Relaxed structures: Cmc21 Ca3Ti2O7(110) on P3221 SiO2(10-10)

1 cell of Ca3Ti2O7(110) on 2 of SiO2(10-10), with [001] along [0001]; the film is strained by −1.0% and −3.2% in the plane and +2.0% along its normal. The learned potential PET-MAD placed the film on the substrate, for up to three pairs of terminations. DFT then relaxed up to 6 Å on each side of the interface, with the rest of the substrate held and the rest of the film rigid, and the same atoms of each slab alone.

The interface (24 Ca, 116 O, 30 Si and 16 Ti atoms), relaxed in r2SCAN+rVV10:
186
Lattice="0 5.3827 0 -9.748 0 0 0 0 56" pbc="T T F"
O -5.275 4.505 6.547
O -0.401 4.505 6.547
Si -4.905 3.753 7.798
Si -0.031 3.753 7.798
O -5.613 2.419 8.34
O -0.739 2.419 8.34
O -8.673 4.196 8.894
O -3.799 4.196 8.894
O -7.62 1.178 9.484
O -2.746 1.178 9.484
Si -6.153 1.794 9.73
Si -1.279 1.794 9.73
Si -8.588 5.38 10.006
Si -3.714 5.38 10.006
O -5.193 0.599 10.236
O -0.319 0.599 10.236
O -6.186 2.972 10.832
O -1.312 2.972 10.832
O -8.052 4.76 11.389
O -3.178 4.76 11.389
Si -7.129 3.579 11.992
Si -2.255 3.579 11.992
O -8.072 2.396 12.557
O -3.198 2.396 12.557
O -6.204 4.193 13.157
O -1.33 4.193 13.157
O -5.219 1.19 13.726
O -0.345 1.19 13.726
Si -8.616 1.794 13.951
Si -3.742 1.794 13.951
Si -6.179 0 14.252
Si -1.305 0 14.252
O -7.656 0.604 14.477
O -2.782 0.604 14.477
O -8.641 2.984 15.046
O -3.767 2.984 15.046
O -5.636 4.779 15.644
O -0.762 4.779 15.644
Si -9.575 3.588 16.212
Si -4.701 3.588 16.212
O -5.636 2.398 16.78
O -0.762 2.398 16.78
O -8.641 4.193 17.378
O -3.767 4.193 17.378
O -7.656 1.19 17.947
O -2.782 1.19 17.947
Si -6.179 1.794 18.173
Si -1.305 1.794 18.173
Si -8.616 0 18.473
Si -3.742 0 18.473
O -5.219 0.604 18.698
O -0.345 0.604 18.698
O -6.204 2.984 19.267
O -1.33 2.984 19.267
O -8.073 4.779 19.865
O -3.199 4.779 19.865
Si -7.138 3.588 20.433
Si -2.264 3.588 20.433
O -8.073 2.398 21.001
O -3.199 2.398 21.001
O -6.204 4.193 21.599
O -1.33 4.193 21.599
O -5.219 1.19 22.168
O -0.345 1.19 22.168
Si -8.616 1.794 22.394
Si -3.742 1.794 22.394
Si -6.163 0.004 22.69
Si -1.302 0.004 22.685
O -7.651 0.587 22.865
O -2.782 0.597 22.899
O -8.78 2.914 23.521
O -3.753 2.951 23.555
O -0.748 4.802 24.087
O -5.498 4.872 24.071
Si -9.745 3.494 24.667
Si -4.71 3.605 24.689
O -5.831 2.539 25.093
O -1.1 2.546 25.349
O -7.545 0.856 25.554
O -8.686 3.857 25.831
O -2.752 0.796 26.132
O -4.012 3.999 26.111
Si -6.422 1.73 26.334
Si -8.45 5.289 26.47
Si -1.449 1.595 26.625
O -0.144 0.581 26.747
O -5.209 0.846 27.032
Si -3.822 5.35 26.998
O -7.095 2.476 27.596
O -7.635 5.306 27.87
O -1.619 2.085 28.133
O -3.404 5.196 28.576
Ca -9.21 1.455 28.783
O -9.243 3.664 29.043
Ti -7.465 3.778 29.015
O -5.506 3.859 29.155
Ca -5.771 0.989 29.365
Ti -3.903 3.896 30.049
Ca -2.246 1.273 30.273
O -7.415 2.263 30.299
O -7.477 4.989 30.601
O -2.174 3.716 30.784
O -0.105 1.011 30.889
O -4.361 2.191 30.884
Ca -9.742 4.011 31.141
O -4.49 4.952 31.394
Ti -8.092 1.121 31.64
Ca -6.344 3.632 32.109
O -6.362 1.227 32.565
Ti -4.449 1.195 32.639
O -2.575 1.007 32.695
O -8.63 2.677 32.703
Ca -2.845 4.046 33.001
O -8.708 5.37 33.098
Ca -0.652 1.341 33.822
O -4.479 2.667 33.811
O -0.936 3.724 34.102
Ti -8.78 3.862 34.222
O -4.614 5.349 34.206
O -6.858 3.895 34.347
Ca -6.961 0.976 34.787
Ti -5.156 3.858 35.294
O -8.795 2.294 35.483
Ca -3.613 1.311 35.812
O -8.873 4.984 35.814
O -1.426 1.034 36.011
O -3.477 3.696 36.167
O -5.777 2.297 36.364
Ca -1.284 4.002 36.368
O -5.852 4.992 36.691
Ti -9.488 1.166 36.884
Ca -7.672 3.666 37.392
O -7.785 1.206 37.828
Ti -5.862 1.175 37.955
O -0.298 2.645 37.978
O -3.967 1.007 38.08
Ca -4.259 4.022 38.331
O -0.392 5.328 38.309
Ca -2.037 1.321 39.157
O -5.914 2.651 39.164
O -2.336 3.724 39.409
Ti -0.433 3.862 39.53
O -6.014 5.349 39.513
O -8.258 3.895 39.654
Ca -8.362 0.976 40.094
Ti -6.556 3.858 40.601
O -0.447 2.294 40.79
Ca -5.013 1.311 41.119
O -0.525 4.984 41.121
O -2.827 1.034 41.318
O -4.877 3.696 41.474
O -7.178 2.297 41.671
Ca -2.685 4.002 41.675
O -7.252 4.992 41.998
Ti -1.14 1.166 42.191
Ca -9.072 3.666 42.699
O -9.185 1.206 43.136
Ti -7.263 1.175 43.262
O -1.698 2.645 43.285
O -5.367 1.007 43.387
Ca -5.659 4.022 43.638
O -1.792 5.328 43.616
Ca -3.456 1.305 44.521
O -7.304 2.632 44.495
O -3.771 3.651 44.704
Ti -1.853 3.901 44.837
O -9.67 3.915 44.923
O -7.358 5.336 44.863
Ca -0.052 0.974 45.332
Ti -8.018 3.895 45.914
O -1.835 2.294 46.069
O -2.038 5.03 46.32
Ca -6.537 1.287 46.67
O -4.276 0.99 46.869
O -8.704 2.265 46.904
Ca -4.18 4.054 46.873
O -6.367 3.66 46.961
O -8.72 4.997 47.249
Ti -2.564 1.458 47.53
Ca -0.914 4.016 48.068
O -2.96 2.953 48.405
O -1.082 0.85 48.589
Ti -8.982 1.471 48.553
O -7.287 0.968 49.005
Ca -7.284 4.097 48.959
O -9.146 3.008 49.453

The strained slab of Cmc21 Ca3Ti2O7(110) alone (24 Ca, 56 O and 16 Ti atoms), relaxed in r2SCAN+rVV10:
96
Lattice="0 5.3827 0 -9.748 0 0 0 0 34.56" pbc="T T F"
O -6.838 0.333 6.572
O -8.705 3.67 7.009
Ca -8.705 1.414 7.054
O -5.182 3.52 7.447
Ti -7.014 4.176 7.455
O -3.32 0.272 7.618
Ca -5.363 1.321 8.018
Ti -3.694 4.154 8.482
O -7.309 2.331 8.787
O -9.646 0.968 9.043
O -1.979 3.693 9.146
O -7.291 4.979 9.103
Ca -2.089 1.352 9.157
Ca -9.462 3.97 9.335
O -4.208 2.364 9.733
O -4.428 5.006 9.942
Ti -8.009 1.205 10.113
Ca -6.211 3.666 10.681
O -6.342 1.244 11.093
Ti -4.407 1.21 11.205
O -8.687 2.635 11.162
O -2.491 0.952 11.336
Ca -2.819 3.978 11.49
O -8.702 5.316 11.515
Ca -0.589 1.277 12.425
O -4.451 2.641 12.435
O -0.928 3.712 12.634
O -4.606 5.337 12.739
Ti -8.772 3.85 12.755
O -6.85 3.883 12.879
Ca -6.953 0.963 13.319
Ti -5.147 3.846 13.826
O -8.787 2.282 14.015
Ca -3.605 1.299 14.344
O -8.865 4.972 14.346
O -1.418 1.022 14.544
O -3.469 3.684 14.699
O -5.769 2.285 14.896
Ca -1.276 3.99 14.901
O -5.844 4.98 15.223
Ti -9.48 1.154 15.417
Ca -7.664 3.654 15.925
O -7.777 1.194 16.361
Ti -5.854 1.163 16.488
O -0.29 2.633 16.51
O -3.959 0.995 16.613
O -0.384 5.316 16.841
Ca -4.25 4.01 16.864
Ca -2.029 1.31 17.689
O -5.906 2.639 17.696
O -2.328 3.712 17.941
O -6.006 5.337 18.046
Ti -0.424 3.85 18.062
O -8.25 3.883 18.186
Ca -8.354 0.963 18.626
Ti -6.548 3.846 19.134
O -0.439 2.282 19.322
Ca -5.005 1.299 19.651
O -0.517 4.972 19.654
O -2.818 1.022 19.851
O -4.869 3.684 20.006
O -7.17 2.285 20.203
Ca -2.677 3.99 20.208
O -7.244 4.98 20.53
Ti -1.132 1.154 20.724
Ca -9.064 3.654 21.232
O -9.177 1.194 21.668
Ti -7.254 1.163 21.795
O -1.69 2.633 21.817
O -5.359 0.995 21.92
O -1.784 5.316 22.148
Ca -5.651 4.01 22.171
O -7.296 2.62 23.027
Ca -3.447 1.293 23.054
O -3.762 3.639 23.236
Ti -1.845 3.889 23.37
O -7.35 5.324 23.396
O -9.662 3.903 23.456
Ca -0.044 0.962 23.864
Ti -8.01 3.883 24.447
O -1.827 2.282 24.601
O -2.03 5.018 24.853
Ca -6.529 1.275 25.202
O -4.268 0.978 25.401
O -8.696 2.253 25.437
Ca -4.172 4.042 25.406
O -6.359 3.648 25.493
O -8.712 4.985 25.782
Ti -2.556 1.446 26.062
Ca -0.906 4.004 26.6
O -2.952 2.941 26.937
O -1.073 0.838 27.122
Ti -8.974 1.459 27.085
O -7.278 0.956 27.537
Ca -7.276 4.085 27.491
O -9.138 2.996 27.986

The interface (24 Ca, 116 O, 30 Si and 16 Ti atoms), relaxed in r2SCAN+rVV10:
186
Lattice="0 5.3827 0 -9.748 0 0 0 0 56" pbc="T T F"
O -8.764 3.945 6.803
O -3.89 3.945 6.803
O -6.995 0.761 7.041
O -2.122 0.761 7.041
Si -8.28 5.165 7.592
Si -3.406 5.165 7.592
Si -5.91 1.584 7.81
Si -1.036 1.584 7.81
O -9.342 1.032 7.899
O -4.468 1.032 7.899
O -6.19 2.802 8.755
O -1.316 2.802 8.755
O -7.778 4.863 9.157
O -2.904 4.863 9.157
Si -7.112 3.586 9.852
Si -2.238 3.586 9.852
O -8.122 2.469 10.427
O -3.248 2.469 10.427
O -6.176 4.16 11.038
O -1.302 4.16 11.038
O -5.216 1.18 11.561
O -0.342 1.18 11.561
Si -8.619 1.802 11.806
Si -3.745 1.802 11.806
Si -6.179 0 12.107
Si -1.305 0 12.107
O -7.656 0.604 12.333
O -2.782 0.604 12.333
O -8.641 2.984 12.901
O -3.767 2.984 12.901
O -5.636 4.779 13.499
O -0.762 4.779 13.499
Si -9.575 3.588 14.068
Si -4.701 3.588 14.068
O -5.636 2.398 14.636
O -0.762 2.398 14.636
O -8.641 4.193 15.234
O -3.767 4.193 15.234
O -7.656 1.19 15.802
O -2.782 1.19 15.802
Si -6.179 1.794 16.028
Si -1.305 1.794 16.028
Si -8.616 0 16.328
Si -3.742 0 16.328
O -5.219 0.604 16.554
O -0.345 0.604 16.554
O -6.204 2.984 17.122
O -1.33 2.984 17.122
O -8.073 4.779 17.72
O -3.199 4.779 17.72
Si -7.138 3.588 18.289
Si -2.264 3.588 18.289
O -8.073 2.398 18.857
O -3.199 2.398 18.857
O -6.204 4.193 19.455
O -1.33 4.193 19.455
O -5.219 1.19 20.023
O -0.345 1.19 20.023
Si -8.616 1.794 20.249
Si -3.742 1.794 20.249
Si -6.179 0 20.549
Si -1.305 0 20.549
O -7.656 0.604 20.775
O -2.782 0.604 20.775
O -8.641 2.984 21.343
O -3.767 2.984 21.343
O -0.875 4.705 21.929
O -5.572 4.795 21.945
Si -9.438 3.776 22.497
Si -4.54 3.703 22.562
O -8.387 4.821 23.113
O -5.364 2.527 23.324
O -0.328 2.788 23.594
O -3.517 4.389 23.625
O -2.265 1.25 24.377
O -7.093 1.052 24.634
Si -8.289 5.367 24.613
Si -5.686 1.822 24.731
Si -3.235 0.043 24.848
Si -0.867 1.922 24.844
O -9.613 0.701 25.149
O -4.632 0.739 25.241
O -8.184 3.982 25.444
O -5.779 3.013 25.863
O -0.981 2.778 26.21
O -2.664 4.728 26.182
Si -7.263 3.29 26.537
Si -1.952 3.656 27.189
O -7.634 1.935 27.284
O -7.116 4.328 27.753
O -2.992 2.754 27.985
Ca -5.102 3.064 28.32
O -1.095 4.331 28.431
O -5.308 0.784 28.553
Ti -7.067 0.632 28.691
O -9.048 0.843 28.976
Ca -8.782 3.251 29.255
Ti -0.843 0.424 29.782
O -6.971 2.119 30.031
Ca -2.462 3.13 30.254
O -7.011 4.852 30.328
O -2.59 0.682 30.464
O -4.633 3.466 30.524
Ca -4.809 0.48 30.759
O -0.422 2.095 30.87
O -0.231 4.751 31.098
Ti -6.338 3.312 31.347
Ca -8.123 0.775 31.86
O -8.08 3.204 32.296
O -5.777 1.791 32.448
Ti -0.238 3.206 32.45
O -2.137 3.456 32.542
Ca -1.85 0.411 32.737
O -5.724 4.478 32.808
O -0.214 1.769 33.633
Ca -4.059 3.122 33.621
O -3.741 0.715 33.863
Ti -5.645 0.578 33.984
O -0.063 4.473 33.968
O -7.567 0.545 34.109
Ca -7.463 3.464 34.548
Ti -9.269 0.581 35.056
O -5.63 2.146 35.244
Ca -1.064 3.129 35.574
O -5.552 4.838 35.576
O -3.251 3.406 35.773
O -1.2 0.744 35.929
Ca -3.392 0.438 36.13
O -8.647 2.142 36.126
O -8.573 4.83 36.452
Ti -4.937 3.273 36.646
Ca -6.753 0.773 37.154
O -6.64 3.234 37.59
O -4.379 1.794 37.739
Ti -8.563 3.264 37.717
O -0.71 3.433 37.842
Ca -0.418 0.417 38.093
O -4.285 4.494 38.07
O -8.511 1.788 38.925
Ca -2.64 3.118 38.918
O -2.341 0.715 39.171
Ti -4.244 0.578 39.291
O -8.41 4.473 39.275
O -6.166 0.545 39.416
Ca -6.063 3.464 39.856
Ti -7.869 0.581 40.363
O -4.229 2.146 40.551
Ca -9.412 3.129 40.881
O -4.152 4.838 40.883
O -1.85 3.406 41.08
O -9.548 0.744 41.236
Ca -1.992 0.438 41.437
O -7.247 2.142 41.433
O -7.173 4.83 41.76
Ti -3.536 3.273 41.953
Ca -5.353 0.773 42.461
O -5.239 3.234 42.897
O -2.979 1.794 43.046
Ti -7.162 3.264 43.024
O -9.057 3.433 43.149
Ca -8.766 0.417 43.4
O -2.885 4.494 43.377
O -7.12 1.808 44.257
Ca -1.221 3.134 44.283
O -0.906 0.788 44.466
Ti -2.824 0.538 44.599
O -7.067 4.486 44.625
O -4.755 0.524 44.685
Ca -4.624 3.465 45.094
Ti -6.407 0.544 45.676
O -2.842 2.145 45.831
O -2.639 4.792 46.082
Ca -7.888 3.153 46.431
Ca -0.497 0.385 46.635
O -0.401 3.45 46.63
O -8.057 0.779 46.723
O -5.721 2.174 46.666
O -5.705 4.825 47.011
Ti -2.113 2.981 47.291
Ca -3.762 0.423 47.83
O -1.716 1.486 48.166
Ti -5.443 2.969 48.315
O -3.595 3.59 48.351
Ca -7.141 0.342 48.721
O -7.138 3.471 48.766
O -5.279 1.431 49.215
